Relaxed crystal structures

Mg2CdZn2Te5 (C2), relaxed in r2SCAN:
{"group": "C2", "cell": {"a": 14.107, "b": 6.351, "c": 9.988, "beta": 134.55}, "sites": [["Cd", "2a", 0, 0, 0], ["Mg", "4c", 0.4034, -0.0015, 0.2062], ["Zn", "4c", 0.8016, -0.0013, 0.4047], ["Te", "2b", 0, 0.2273, 0.5], ["Te", "4c", 0.2068, 0.2653, 0.1117], ["Te", "4c", 0.6121, 0.2461, 0.3161]]}

Mg2Zn3Te5 (C2), relaxed in r2SCAN:
{"group": "C2", "cell": {"a": 14.021, "b": 6.265, "c": 9.906, "beta": 135.31}, "sites": [["Zn", "2a", 0, 0, 0], ["Mg", "4c", 0.4028, -0.0028, 0.2027], ["Zn", "4c", 0.7976, -0.002, 0.4016], ["Te", "2b", 0, 0.2242, 0.5], ["Te", "4c", 0.1981, 0.2482, 0.1087], ["Te", "4c", 0.6063, 0.259, 0.3017]]}
